Relaxed structures from a DFT study of an O vacancy near the interface of amorphous SiO2 on amorphous InGaZnO4 (model 2)

They can include metastable forms and reference structures, such as a clean host or a free molecule. Learned potentials proposed many of the starting structures, and made any amorphous part.

A periodic cell (Ga20In20O149Si35Zn20), relaxed in r2SCAN:
244
Lattice="11 0 0 0 11 0 0 0 26.7144" pbc="T T T"
O 6.971 1.421 0.141
In 8.389 5.743 0.078
O 3.523 9.031 0.141
In 10.979 9.026 0.056
Zn 9.015 1.141 0.205
O 7.239 3.922 0.53
Zn 10.738 3.49 0.615
O 6.715 6.884 0.738
O 6.799 9.46 0.902
Zn 5.897 0.147 0.997
O 9.733 10.539 0.991
Ga 2.55 10.51 1.069
Zn 2.649 7.538 1.222
O 9.735 7.806 1.302
Zn 2.39 2.569 1.687
O 3.95 6.233 1.682
O 4.221 0.023 1.792
O 9.523 2.38 1.751
O 1.433 9.177 1.777
O 1.02 4.057 2.008
O 1.625 0.868 2.09
O 9.068 5.311 2.08
Zn 10.71 6.541 2.345
In 8.488 9.223 2.271
Zn 10.564 0.745 2.417
In 7.907 3.412 2.579
In 5.707 6.647 2.581
O 3.661 3.332 2.833
O 1.491 6.832 2.94
In 2.854 5.208 3.183
O 6.638 1.984 3.385
O 7.435 7.634 3.452
Ga 4.552 10.258 3.472
O 6.74 5.054 3.641
Ga 1.619 8.593 3.585
O 8.961 10.788 3.57
O 3.514 8.748 3.704
O 6.358 10.193 3.727
In 0.096 3.673 3.844
Ga 8.463 5.972 3.805
Zn 4.843 2.41 3.992
Zn 1.955 0.881 4.129
O 0.199 1.67 4.227
O 9.144 4.058 4.394
O 4.435 6.262 4.428
O 10.031 6.73 4.377
O 3.855 0.649 4.474
Ga 7.374 0.637 4.455
O 0.979 10.09 4.52
O 1.715 4.507 4.925
Zn 10.146 0.169 5.121
Zn 6.818 8.671 5.086
Ga 5.732 5.143 5.33
Ga 3.684 7.717 5.445
O 4.593 3.63 5.617
O 1.715 7.867 5.582
O 8.658 1.323 5.67
O 4.984 9.033 5.938
Ga 2.786 3.61 6.135
O 6.178 0.979 6.217
O 6.62 6.721 6.166
O 8.114 9.589 6.166
In 10.766 6.942 6.327
Ga 1.245 9.599 6.328
O 2.439 1.781 6.386
In 9.008 3.25 6.396
O 7.043 4.229 6.42
In 4.29 0.145 6.517
O 0.04 10.905 6.922
O 3.927 6.73 7.046
O 9.501 5.328 7.17
Zn 7.847 0.361 7.296
Zn 6.136 2.69 7.253
O 2.734 9.913 7.302
Ga 0.908 1.477 7.435
O 10.875 2.998 7.373
Ga 7.665 5.779 7.398
Zn 5.544 7.798 7.47
Ga 9.068 8.775 7.497
O 2.652 4.179 7.893
O 8.026 2.265 8.13
O 0.994 6.319 8.24
Ga 2.924 5.997 8.36
O 8.148 7.404 8.44
Zn 10.998 4.583 8.496
O 4.452 0.617 8.606
O 8.462 10.087 8.756
Zn 3.31 2.571 8.877
O 5.335 3.09 8.957
O 1.658 1.465 9.118
O 7.174 5.197 9.136
O 5.437 8.724 9.073
In 3.596 9.735 9.208
Ga 0.767 7.774 9.525
O 2.647 7.769 9.646
Ga 8.605 2.73 9.794
O 4.107 5.724 9.825
Ga 5.601 4.631 9.942
Ga 8.699 6.164 9.867
O 0.569 9.585 10.008
Zn 9.873 10.572 10.002
O 9.531 4.407 10.125
O 9.954 1.516 10.166
In 7.122 8.953 10.227
O 10.303 7.11 10.341
In 5.282 1.349 10.424
Ga 0.672 2.036 10.539
O 3.71 2.661 10.855
O 1.063 3.825 10.899
O 7.347 2.188 11.081
O 3.517 10.615 11.095
Ga 3.715 7.068 11.179
O 7.872 7.128 11.222
O 6.139 10.615 11.272
O 8.777 9.751 11.516
Ga 2.762 3.918 11.697
O 5.858 4.742 11.778
In 1.59 10.152 11.773
Zn 10.6 4.707 11.918
O 5.287 7.848 11.912
O 0.897 1.117 12.108
O 2.975 5.694 12.281
In 9.631 7.961 12.33
O 2.695 8.281 12.314
In 7.664 0.415 12.4
Zn 6.91 3.395 12.672
In 6.672 6.413 12.794
In 4.419 9.637 12.769
O 10.775 6.312 12.904
Zn 1.464 7.06 13.215
O 0.298 9.09 13.312
O 6.192 1.821 13.465
O 2.632 3.408 13.464
O 8.08 4.747 13.512
O 10.347 3.482 13.615
O 8.99 0.744 13.845
O 2.437 10.519 13.823
In 0.958 2.119 13.901
O 8.138 7.589 13.877
O 5.61 10.468 14.206
In 3.474 5.086 14.297
O 5.289 6.224 14.452
Si 1.135 9.874 14.503
Si 9.174 4.12 14.569
Si 5.623 0.991 14.749
O 0.164 0.085 15.018
Si 9.522 0.009 15.148
O 2.169 6.506 15.109
O 4.17 1.544 15.228
O 8.948 9.527 15.345
O 8.289 3.056 15.423
Si 8.156 8.133 15.399
O 4.025 8.245 15.64
O 9.839 5.046 15.745
Si 5.297 7.245 15.747
O 1.644 2.47 15.751
O 1.433 8.923 15.768
O 6.598 8.158 15.863
O 6.606 1.166 16.042
Si 3.174 2.409 16.141
Si 2.518 7.776 16.075
O 3.882 3.985 16.173
O 9.194 0.822 16.495
Si 7.986 1.886 16.489
O 8.891 7.276 16.536
O 5.078 6.23 16.992
Si 9.397 5.854 17.083
Si 4.641 4.747 17.451
O 3.184 1.934 17.674
O 2.54 7.518 17.654
O 5.909 3.896 17.885
O 8.217 5.097 17.893
O 7.979 2.45 18.001
O 10.563 6.153 18.166
O 0.756 0.769 18.407
Si 7.401 3.856 18.52
O 3.614 4.827 18.666
Si 2.026 1.761 18.784
O 1.401 3.178 19.249
Si 2.568 7.912 19.223
O 9.876 9.759 19.254
O 2.986 9.448 19.48
Si 10.855 0.043 19.561
Si 10.85 6.533 19.723
O 1.12 7.522 19.8
O 2.893 1.077 19.974
O 3.638 7.032 20.036
O 7.387 3.89 20.129
Si 3.784 5.439 20.166
O 9.912 1.123 20.34
O 9.675 7.41 20.435
O 0.117 5.13 20.508
Si 2.554 10.605 20.541
Si 9.286 8.977 20.599
O 0.956 10.513 20.64
Si 1.252 3.973 20.654
O 5.248 5.218 20.732
O 2.642 4.721 21.045
O 7.692 9.04 20.952
Si 6.497 4.444 21.369
Si 9.382 0.581 21.785
O 0.973 2.836 21.767
O 9.813 9.969 21.83
O 7.76 0.528 21.884
O 3.185 10.485 21.994
O 5.894 3.224 22.236
Si 7.233 10.001 22.211
O 7.332 5.48 22.251
O 5.641 9.864 22.3
O 10.022 1.509 22.936
Si 4.405 10.602 23.022
Si 0.452 2.249 23.17
O 4.889 1.094 23.386
O 9.607 4.971 23.399
O 8.819 7.395 23.364
Si 8.255 5.873 23.516
Si 5.325 2.624 23.604
O 7.83 9.718 23.701
O 1.376 1.199 24.006
O 3.967 3.369 24.154
O 0.475 3.472 24.209
O 0.926 6 24.271
Si 8.865 8.66 24.378
O 3.904 9.906 24.379
Si 10.771 4.88 24.492
O 6.477 2.813 24.741
O 3.206 7.345 24.791
O 10.3 9.178 24.83
O 7.543 5.628 24.915
Si 2.047 6.368 25.379
Si 4.003 8.643 25.369
O 5.582 8.294 25.452
Si 1.207 1.255 25.634
Si 3.466 3.518 25.684
O 8.163 8.17 25.786
O 2.754 4.953 25.89
O 10.229 4.885 26.042
O 10.788 1.817 26.176
O 2.384 2.355 26.213
O 1.54 10.793 26.232
Si 6.367 2.886 26.363
Si 6.742 8.23 26.546
O 4.761 3.166 26.636
O 1.291 7.136 26.585

A periodic cell (Ga20In20O149Si35Zn20, charge +2), relaxed in r2SCAN:
244
Lattice="11 0 0 0 11 0 0 0 26.7144" pbc="T T T"
In 10.962 8.991 0.023
In 8.419 5.733 0.066
O 3.529 9.009 0.147
Zn 9.048 1.119 0.229
O 7.005 1.418 0.221
Zn 10.798 3.47 0.564
O 7.259 3.904 0.567
O 6.72 6.844 0.715
Zn 5.879 0.097 0.938
O 6.763 9.411 0.896
O 9.713 10.498 1.01
Ga 2.541 10.473 1.069
Zn 2.672 7.51 1.183
O 9.719 7.764 1.268
Zn 2.475 2.459 1.681
O 3.933 6.164 1.653
O 4.209 0.033 1.781
O 1.418 9.137 1.775
O 9.66 2.378 1.883
O 1.106 3.994 1.985
O 9.118 5.269 2.076
O 1.611 0.81 2.159
In 8.452 9.163 2.242
Zn 10.717 6.522 2.297
Zn 10.57 0.589 2.469
In 5.714 6.568 2.525
In 7.912 3.36 2.577
O 3.552 3.219 3.044
O 1.472 6.783 2.967
In 2.805 5.144 3.099
O 7.431 7.578 3.421
Ga 4.552 10.229 3.444
O 6.709 1.934 3.479
Ga 1.639 8.564 3.549
In 0.004 3.385 3.628
O 6.771 5.013 3.615
O 8.981 10.663 3.608
O 3.529 8.695 3.671
O 6.348 10.14 3.737
Ga 8.496 5.943 3.77
Zn 4.907 2.336 4.06
Zn 1.969 0.823 4.192
O 0.18 1.506 4.391
O 9.188 3.994 4.378
O 4.447 6.185 4.377
O 10.016 6.766 4.401
Ga 7.413 0.529 4.528
O 3.87 0.587 4.5
O 1.043 9.998 4.612
O 1.541 4.56 5.011
Zn 6.757 8.587 5.045
Zn 10.132 10.86 5.202
Ga 5.788 5.143 5.305
Ga 3.729 7.625 5.385
O 1.773 7.675 5.574
O 4.639 3.647 5.656
O 8.741 1.144 5.78
In 0.273 6.107 5.91
O 4.901 8.99 5.973
Ga 2.842 3.703 6.091
O 6.641 6.745 6.134
O 6.153 1.044 6.192
O 7.841 9.634 6.205
O 2.458 1.861 6.289
In 9.021 3.128 6.354
O 7.124 4.251 6.362
Ga 1.28 9.312 6.353
In 4.327 0.078 6.521
O 10.576 9.638 6.9
O 9.64 5.166 6.984
O 3.946 6.627 6.999
Zn 6.107 2.779 7.211
Ga 7.862 5.827 7.231
O 2.58 10.078 7.341
Zn 7.672 0.416 7.403
Ga 1.158 1.808 7.532
O 10.809 2.943 7.516
Zn 5.524 7.728 7.485
Ga 8.925 8.999 7.501
O 2.599 4.193 7.871
O 7.97 2.304 8.138
O 0.946 6.351 8.112
O 8.696 7.325 8.165
Ga 2.895 6.051 8.364
O 4.508 0.645 8.588
Zn 10.887 4.631 8.593
Zn 3.385 2.721 8.95
O 5.368 3.204 8.939
O 8.261 10.125 8.865
O 7.15 5.505 8.967
O 5.41 8.718 9.047
O 1.76 1.476 9.181
In 3.582 9.783 9.202
Ga 0.722 7.786 9.507
O 2.597 7.775 9.568
Ga 8.609 2.7 9.802
O 4.105 5.778 9.799
Ga 8.722 6.253 9.812
Ga 5.678 4.787 9.852
O 0.426 9.566 10.03
O 9.982 1.508 10.105
O 9.454 4.427 10.082
Zn 9.726 10.577 10.109
In 5.345 1.45 10.4
O 10.381 6.992 10.4
In 6.936 9.009 10.41
Ga 0.669 2.042 10.567
O 3.738 2.704 10.879
O 1.042 3.854 10.855
O 7.355 2.177 11.09
O 3.426 10.6 11.077
Ga 3.711 7.093 11.179
O 7.874 7.193 11.156
O 6.025 10.702 11.322
O 8.667 9.774 11.61
Ga 2.74 3.939 11.709
O 5.978 4.817 11.664
In 1.518 10.146 11.757
Zn 10.596 4.756 11.926
O 5.298 7.935 11.877
O 0.884 1.132 12.125
O 3.018 5.699 12.277
O 2.666 8.27 12.277
In 9.625 7.985 12.351
In 7.52 0.4 12.567
Zn 6.943 3.448 12.639
In 6.686 6.448 12.786
In 4.33 9.696 12.811
O 10.758 6.338 12.952
Zn 1.461 7.063 13.24
O 0.287 9.118 13.302
O 6.146 1.948 13.496
O 2.571 3.435 13.461
O 8.08 4.795 13.506
O 10.328 3.521 13.591
O 9.001 0.782 13.837
O 2.442 10.499 13.811
In 0.906 2.148 13.928
O 8.123 7.618 13.857
O 5.668 10.569 14.132
In 3.453 5.083 14.327
O 5.268 6.252 14.404
Si 1.127 9.886 14.507
Si 9.167 4.16 14.57
Si 5.601 1.076 14.766
O 0.164 0.108 15.006
Si 9.516 0.036 15.146
O 2.161 6.522 15.112
O 4.122 1.536 15.234
O 8.936 9.55 15.309
O 8.295 3.079 15.408
Si 8.143 8.157 15.39
O 4.008 8.272 15.595
O 9.835 5.079 15.742
Si 5.279 7.264 15.713
O 1.62 2.501 15.762
O 6.576 8.184 15.823
O 1.413 8.929 15.762
O 6.59 1.225 16.047
Si 2.513 7.795 16.081
Si 3.146 2.417 16.165
O 3.876 3.983 16.176
O 9.179 0.84 16.491
Si 7.986 1.925 16.494
O 8.874 7.3 16.521
O 5.048 6.242 16.945
Si 9.394 5.885 17.087
Si 4.637 4.763 17.451
O 3.165 1.935 17.688
O 2.561 7.554 17.655
O 5.918 3.93 17.873
O 8.22 5.131 17.904
O 7.992 2.488 17.999
O 10.568 6.189 18.154
O 0.742 0.771 18.416
Si 7.403 3.887 18.527
O 3.614 4.84 18.666
Si 2.008 1.763 18.803
Si 2.577 7.923 19.236
O 1.384 3.182 19.256
O 9.863 9.764 19.255
O 2.988 9.457 19.506
Si 10.842 0.045 19.571
Si 10.848 6.544 19.722
O 1.129 7.518 19.802
O 2.877 1.086 19.994
O 3.651 7.037 20.037
O 7.376 3.902 20.134
Si 3.773 5.442 20.175
O 9.899 1.123 20.356
O 9.672 7.414 20.435
O 0.094 5.134 20.502
Si 9.273 8.977 20.594
Si 2.539 10.613 20.559
Si 1.231 3.982 20.655
O 0.941 10.514 20.652
O 5.222 5.192 20.765
O 7.677 9.036 20.943
O 2.618 4.736 21.045
Si 6.489 4.438 21.383
Si 9.369 0.571 21.795
O 0.96 2.851 21.783
O 9.794 9.958 21.838
O 7.747 0.522 21.904
O 3.159 10.507 22.02
Si 7.213 9.991 22.2
O 5.923 3.212 22.273
O 7.321 5.481 22.261
O 5.62 9.855 22.294
O 10.023 1.486 22.954
Si 4.395 10.596 23.026
Si 0.448 2.231 23.17
O 4.899 1.075 23.425
O 9.6 4.931 23.403
O 8.845 7.367 23.377
Si 8.258 5.853 23.515
Si 5.344 2.6 23.626
O 7.798 9.684 23.695
O 1.378 1.181 24.018
O 3.989 3.348 24.191
O 0.472 3.433 24.244
O 0.923 5.971 24.269
Si 8.856 8.651 24.358
O 3.895 9.893 24.389
Si 10.77 4.849 24.483
O 6.482 2.775 24.789
O 3.19 7.319 24.808
O 10.282 9.196 24.822
O 7.554 5.606 24.925
Si 2.037 6.331 25.381
O 5.567 8.251 25.439
Si 3.994 8.621 25.358
Si 1.208 1.228 25.636
Si 3.475 3.494 25.708
O 8.163 8.162 25.781
O 2.739 4.918 25.913
O 10.246 4.866 26.049
O 10.791 1.786 26.209
O 2.397 2.314 26.251
O 1.521 10.768 26.255
Si 6.375 2.868 26.4
Si 6.734 8.191 26.517
O 1.279 7.097 26.598
O 4.762 3.147 26.695

A periodic cell (Ga20In20O149Si35Zn20, charge +2), relaxed in r2SCAN:
244
Lattice="11 0 0 0 11 0 0 0 26.7144" pbc="T T T"
In 8.39 5.755 0.045
In 10.962 9.038 0.026
O 3.541 9.029 0.141
Zn 9.035 1.17 0.222
O 7 1.45 0.199
Zn 10.78 3.518 0.544
O 7.246 3.938 0.54
O 6.713 6.881 0.732
Zn 5.89 0.134 0.939
O 6.787 9.452 0.899
Ga 2.557 10.506 1.033
O 9.72 10.562 1.02
Zn 2.665 7.529 1.168
O 9.738 7.841 1.306
Zn 2.441 2.546 1.641
O 3.924 6.202 1.677
O 1.434 9.166 1.733
O 4.218 0.051 1.767
O 9.628 2.445 1.846
O 1.088 4.085 1.954
O 1.633 0.861 2.087
O 9.086 5.332 2.068
Zn 10.705 6.565 2.312
In 8.471 9.229 2.269
Zn 10.596 0.689 2.421
In 5.701 6.636 2.546
In 7.892 3.423 2.561
O 1.464 6.827 2.998
O 3.489 3.252 3.058
In 2.813 5.197 3.153
O 6.642 2.007 3.412
O 7.423 7.637 3.45
Ga 4.544 10.273 3.434
Ga 1.606 8.621 3.515
In 10.994 3.544 3.619
O 6.741 5.063 3.615
O 8.956 10.74 3.634
O 3.5 8.751 3.682
O 6.339 10.199 3.738
Ga 8.474 5.99 3.784
Zn 1.996 0.917 4.1
Zn 4.863 2.405 4.083
O 0.226 1.64 4.271
O 9.158 4.064 4.372
O 4.43 6.251 4.397
O 10.013 6.79 4.397
O 3.861 0.628 4.489
Ga 7.369 0.641 4.473
O 1.03 10.088 4.495
O 1.516 4.616 5.058
Zn 6.77 8.665 5.054
Zn 10.171 0.133 5.151
Ga 5.758 5.154 5.306
Ga 3.663 7.71 5.37
O 1.673 7.848 5.621
O 8.682 1.277 5.7
O 4.56 3.7 5.68
In 0.26 6.206 5.943
O 4.944 8.967 5.965
O 6.159 1.094 6.151
Ga 2.74 3.654 6.177
O 6.647 6.723 6.167
O 7.113 4.248 6.345
Ga 1.341 9.607 6.282
O 7.849 9.634 6.329
O 2.482 1.823 6.43
In 9.074 3.199 6.368
In 4.356 0.133 6.514
O 0.099 10.822 6.917
O 9.657 5.205 7.03
O 3.805 6.641 6.963
Zn 6.116 2.792 7.2
Ga 7.852 5.788 7.273
O 2.782 9.942 7.319
Zn 7.805 0.502 7.355
O 10.885 2.89 7.449
Zn 5.38 7.568 7.441
Ga 0.956 1.404 7.462
O 2.512 4.245 7.944
Ga 7.768 8.877 7.943
O 7.998 2.357 8.134
O 0.929 6.397 8.145
O 8.628 7.315 8.255
Ga 2.863 6.058 8.398
Zn 0.023 4.511 8.549
O 4.702 0.445 8.61
Zn 3.255 2.698 8.939
O 5.279 3.156 8.898
O 5.916 8.666 8.858
O 7.187 5.356 9.011
O 8.11 10.32 9.013
O 1.743 1.419 9.134
In 3.706 9.69 9.179
Ga 0.706 7.773 9.504
O 2.632 7.774 9.608
Ga 8.646 2.691 9.802
O 4.181 5.832 9.763
Ga 8.744 6.184 9.844
Ga 5.664 4.711 9.855
O 0.423 9.546 9.996
O 9.977 1.464 10.133
O 9.524 4.392 10.095
Zn 9.716 10.516 10.066
In 5.375 1.41 10.354
O 10.383 6.988 10.444
Ga 0.69 1.97 10.532
In 6.889 8.936 10.714
O 3.74 2.618 10.861
O 1.074 3.784 10.859
O 7.359 2.159 11.076
O 3.454 10.46 11.055
Ga 3.702 7.04 11.217
O 7.889 7.086 11.223
O 6.002 10.699 11.437
Ga 2.759 3.844 11.72
O 5.93 4.745 11.682
O 8.685 9.718 11.664
In 1.53 10.089 11.725
Zn 10.629 4.697 11.916
O 5.306 7.906 11.881
O 0.916 1.077 12.108
O 3.033 5.619 12.264
O 2.686 8.202 12.343
In 9.648 7.913 12.382
In 7.591 0.433 12.545
Zn 6.913 3.389 12.65
In 6.708 6.338 12.827
In 4.309 9.679 12.88
O 10.775 6.261 12.981
Zn 1.462 7.002 13.271
O 0.294 9.082 13.278
O 6.182 1.875 13.531
O 2.597 3.364 13.473
O 8.077 4.72 13.513
O 10.345 3.477 13.602
O 9.047 0.784 13.847
O 2.436 10.477 13.804
In 0.912 2.085 13.917
O 8.126 7.556 13.877
O 5.637 10.498 14.221
In 3.458 5.026 14.328
O 5.267 6.21 14.403
Si 1.127 9.841 14.491
Si 9.183 4.112 14.578
Si 5.615 1.016 14.806
O 0.173 0.054 15.02
O 2.172 6.456 15.132
Si 9.525 0.009 15.155
O 4.139 1.508 15.256
O 8.91 9.534 15.278
O 8.319 3.038 15.43
Si 8.141 8.13 15.396
O 4.008 8.229 15.578
O 9.831 5.064 15.736
Si 5.28 7.225 15.713
O 1.412 8.866 15.73
O 1.62 2.448 15.755
O 6.577 8.139 15.834
O 6.606 1.187 16.084
Si 2.518 7.748 16.077
Si 3.144 2.38 16.171
O 3.871 3.948 16.182
O 9.191 0.798 16.51
Si 8.002 1.89 16.519
O 8.897 7.299 16.529
O 5.046 6.204 16.942
Si 9.393 5.87 17.083
Si 4.633 4.729 17.455
O 3.156 1.917 17.699
O 2.568 7.545 17.654
O 5.913 3.895 17.881
O 8.2 5.119 17.875
O 8.007 2.472 18.017
O 10.556 6.163 18.162
O 0.729 0.768 18.422
Si 7.404 3.874 18.524
O 3.606 4.827 18.665
Si 1.994 1.758 18.811
Si 2.569 7.922 19.234
O 1.375 3.184 19.251
O 9.843 9.764 19.262
O 2.983 9.456 19.503
Si 10.83 0.04 19.576
Si 10.839 6.544 19.723
O 1.114 7.528 19.785
O 2.855 1.085 20.008
O 3.634 7.031 20.039
O 7.391 3.916 20.13
Si 3.769 5.438 20.17
O 9.895 1.123 20.361
O 9.664 7.414 20.439
O 0.099 5.142 20.51
Si 9.262 8.977 20.605
O 0.929 10.495 20.649
Si 2.526 10.605 20.562
Si 1.229 3.984 20.652
O 5.228 5.202 20.739
O 2.623 4.725 21.045
O 7.668 9.034 20.959
Si 6.496 4.459 21.369
Si 9.36 0.577 21.8
O 0.945 2.854 21.773
O 9.783 9.963 21.847
O 7.738 0.526 21.905
O 3.145 10.493 22.023
O 7.319 5.517 22.239
Si 7.204 9.998 22.209
O 5.929 3.236 22.258
O 5.611 9.868 22.293
O 10.007 1.5 22.956
Si 4.386 10.614 23.02
Si 0.43 2.253 23.166
O 4.88 1.103 23.388
O 9.593 4.965 23.384
O 8.844 7.396 23.375
Si 8.249 5.883 23.5
Si 5.337 2.623 23.604
O 7.782 9.7 23.709
O 1.37 1.211 24.006
O 3.986 3.379 24.166
O 0.455 3.465 24.229
O 0.924 6.001 24.25
Si 8.851 8.672 24.366
O 3.907 9.927 24.397
Si 10.763 4.887 24.465
O 6.473 2.792 24.768
O 3.197 7.351 24.794
O 10.272 9.232 24.827
O 7.532 5.628 24.9
Si 2.037 6.366 25.362
O 5.582 8.283 25.442
Si 4.007 8.646 25.353
Si 1.206 1.259 25.624
Si 3.473 3.529 25.683
O 8.173 8.163 25.792
O 2.744 4.954 25.891
O 10.23 4.912 26.027
O 10.794 1.82 26.203
O 2.392 2.355 26.226
O 1.527 10.795 26.224
Si 6.366 2.895 26.379
Si 6.742 8.226 26.531
O 1.278 7.127 26.579
O 4.755 3.179 26.673

A periodic cell (Ga20In20O149Si35Zn20, charge +1, net moment 1 μB), relaxed in r2SCAN:
244
Lattice="11 0 0 0 11 0 0 0 26.7144" pbc="T T T"
In 10.99 9.027 0.049
In 8.406 5.763 0.073
Zn 9.037 1.16 0.235
O 6.993 1.444 0.188
O 3.51 9.049 0.167
O 7.257 3.937 0.545
Zn 10.76 3.516 0.591
O 6.718 6.885 0.726
O 6.787 9.459 0.906
Zn 5.889 0.145 0.958
O 9.754 10.541 0.984
Ga 2.545 10.511 1.129
Zn 2.656 7.557 1.24
O 9.743 7.808 1.293
Zn 2.406 2.524 1.702
O 3.958 6.24 1.686
O 4.239 0.032 1.813
O 9.592 2.419 1.817
O 1.423 9.185 1.859
O 1.059 4.049 2.003
O 9.098 5.312 2.085
O 1.649 0.843 2.202
In 8.482 9.22 2.239
Zn 10.716 6.538 2.327
Zn 10.585 0.701 2.427
In 7.904 3.416 2.58
In 5.74 6.628 2.563
O 1.49 6.821 2.939
O 3.551 3.3 2.98
In 2.83 5.214 3.154
O 6.636 2.01 3.44
O 7.481 7.625 3.436
Ga 4.572 10.259 3.483
O 8.894 10.841 3.483
O 6.772 5.054 3.625
Ga 1.596 8.57 3.648
In 0.038 3.508 3.722
Ga 8.508 5.974 3.815
O 3.488 8.787 3.773
O 6.365 10.174 3.803
Zn 4.835 2.389 4.04
Zn 1.937 0.869 4.314
O 0.141 1.553 4.281
O 9.166 4.029 4.4
O 4.453 6.236 4.392
O 10.082 6.72 4.417
O 3.873 0.618 4.523
Ga 7.375 0.653 4.48
O 0.818 9.97 4.757
O 1.527 4.594 5.04
Zn 6.935 8.658 5.11
Zn 10.031 10.904 5.089
Ga 5.754 5.132 5.306
Ga 3.773 7.688 5.426
O 1.808 7.695 5.538
O 4.582 3.643 5.621
O 8.728 1.228 5.737
O 5.057 9.006 5.984
O 8.498 9.496 5.977
Ga 2.771 3.633 6.129
In 0.261 6.169 6.055
O 6.651 6.73 6.111
O 6.227 0.969 6.245
O 2.366 1.815 6.261
In 9.057 3.213 6.406
O 7.068 4.216 6.367
Ga 1.222 9.269 6.45
In 4.36 0.056 6.525
O 3.973 6.684 7.022
O 9.56 5.278 7.098
Zn 6.125 2.738 7.256
Ga 7.753 5.781 7.293
O 2.658 9.963 7.282
Zn 7.842 0.463 7.389
Ga 0.893 1.47 7.382
O 10.9 3.019 7.43
Zn 5.578 7.723 7.507
O 10.902 8.544 7.536
Ga 9.03 8.841 7.572
O 2.756 4.146 7.887
O 8.019 2.332 8.142
O 1.028 6.149 8.133
Ga 2.934 5.994 8.35
O 8.224 7.388 8.313
O 4.428 0.632 8.578
Zn 0.036 4.509 8.714
O 8.36 10.148 8.745
Zn 3.314 2.532 8.852
O 5.361 3.102 8.98
O 7.165 5.27 9.035
O 5.41 8.76 9.037
O 1.657 1.418 9.067
In 3.54 9.744 9.196
Ga 0.635 7.878 9.258
O 2.541 7.787 9.528
Ga 8.579 2.729 9.831
O 4.14 5.798 9.79
Ga 8.692 6.186 9.805
Ga 5.628 4.684 9.897
O 9.938 1.522 10.144
O 0.435 9.606 10.103
Zn 9.757 10.59 10.08
O 9.466 4.407 10.152
O 10.306 7.082 10.224
In 5.259 1.388 10.426
In 6.948 8.938 10.376
Ga 0.674 1.996 10.496
O 3.646 2.656 10.824
O 1.017 3.835 10.77
O 7.322 2.169 11.099
Ga 3.682 7.101 11.133
O 3.462 10.621 11.068
O 7.86 7.122 11.171
O 6.048 10.661 11.31
O 8.657 9.743 11.535
Ga 2.706 3.939 11.641
O 5.89 4.766 11.723
O 5.301 7.904 11.848
In 1.544 10.15 11.762
Zn 10.561 4.688 11.908
O 0.892 1.14 12.093
O 2.97 5.702 12.224
In 9.643 7.961 12.244
O 2.699 8.285 12.273
In 7.559 0.407 12.489
Zn 6.906 3.418 12.66
O 10.773 6.319 12.832
In 6.676 6.421 12.778
In 4.362 9.672 12.778
Zn 1.45 7.073 13.181
O 0.291 9.071 13.31
O 2.556 3.439 13.407
O 6.149 1.884 13.489
O 8.06 4.763 13.518
O 10.319 3.495 13.592
O 8.987 0.749 13.825
O 8.155 7.596 13.821
O 2.428 10.503 13.804
In 0.919 2.128 13.892
O 5.626 10.515 14.164
In 3.437 5.085 14.265
O 5.252 6.235 14.392
Si 1.121 9.869 14.497
Si 9.155 4.127 14.568
Si 5.594 1.027 14.762
O 0.154 0.092 14.993
Si 9.51 0.01 15.133
O 2.153 6.525 15.075
O 4.126 1.538 15.227
O 8.941 9.525 15.315
O 8.281 3.051 15.412
Si 8.156 8.128 15.351
O 4.013 8.255 15.601
O 1.62 2.499 15.73
O 9.832 5.044 15.742
Si 5.282 7.247 15.697
O 6.587 8.155 15.784
O 1.424 8.935 15.769
O 6.58 1.186 16.049
Si 3.143 2.423 16.141
Si 2.511 7.783 16.058
O 3.865 3.992 16.15
O 9.173 0.816 16.482
Si 7.973 1.891 16.489
O 8.867 7.269 16.5
O 5.073 6.23 16.941
Si 9.383 5.86 17.076
Si 4.636 4.755 17.426
O 2.55 7.522 17.634
O 3.154 1.952 17.671
O 5.905 3.902 17.856
O 8.208 5.103 17.892
O 7.977 2.457 17.998
O 10.544 6.173 18.158
O 0.741 0.778 18.413
Si 7.389 3.861 18.514
O 3.62 4.84 18.651
Si 2.01 1.768 18.793
Si 2.567 7.919 19.206
O 1.387 3.183 19.262
O 9.86 9.774 19.265
O 2.982 9.455 19.469
Si 10.848 0.051 19.572
Si 10.842 6.545 19.717
O 1.118 7.529 19.778
O 2.887 1.081 19.974
O 3.638 7.042 20.02
O 7.362 3.888 20.123
Si 3.783 5.45 20.154
O 9.918 1.135 20.364
O 9.674 7.422 20.44
O 0.111 5.143 20.506
Si 2.551 10.606 20.537
Si 9.279 8.987 20.609
O 0.953 10.512 20.642
Si 1.246 3.988 20.66
O 5.241 5.229 20.738
O 2.64 4.736 21.035
O 7.686 9.052 20.97
Si 6.489 4.45 21.37
Si 9.389 0.586 21.805
O 0.979 2.861 21.792
O 9.812 9.973 21.845
O 7.766 0.541 21.911
O 3.183 10.487 21.992
O 7.34 5.478 22.249
Si 7.232 10.015 22.227
O 5.887 3.243 22.259
O 5.641 9.879 22.332
O 10.041 1.505 22.961
Si 4.392 10.614 23.031
Si 0.464 2.256 23.188
O 4.866 1.109 23.401
O 9.619 4.975 23.401
O 8.823 7.396 23.37
Si 8.261 5.873 23.512
Si 5.317 2.633 23.62
O 7.831 9.724 23.717
O 1.39 1.209 24.039
O 3.969 3.382 24.194
O 0.481 3.473 24.241
O 0.937 6.009 24.287
Si 8.871 8.664 24.375
O 3.88 9.927 24.395
Si 10.78 4.889 24.493
O 6.467 2.804 24.767
O 3.204 7.356 24.823
O 10.307 9.177 24.833
O 7.553 5.624 24.917
Si 2.048 6.375 25.403
Si 3.988 8.666 25.385
O 5.569 8.319 25.461
Si 1.217 1.262 25.662
Si 3.472 3.531 25.721
O 8.165 8.178 25.79
O 2.747 4.96 25.93
O 10.241 4.907 26.048
O 10.799 1.829 26.209
O 2.397 2.356 26.263
O 1.535 10.807 26.293
Si 6.373 2.9 26.384
Si 6.739 8.235 26.536
O 1.292 7.149 26.612
O 4.768 3.183 26.684
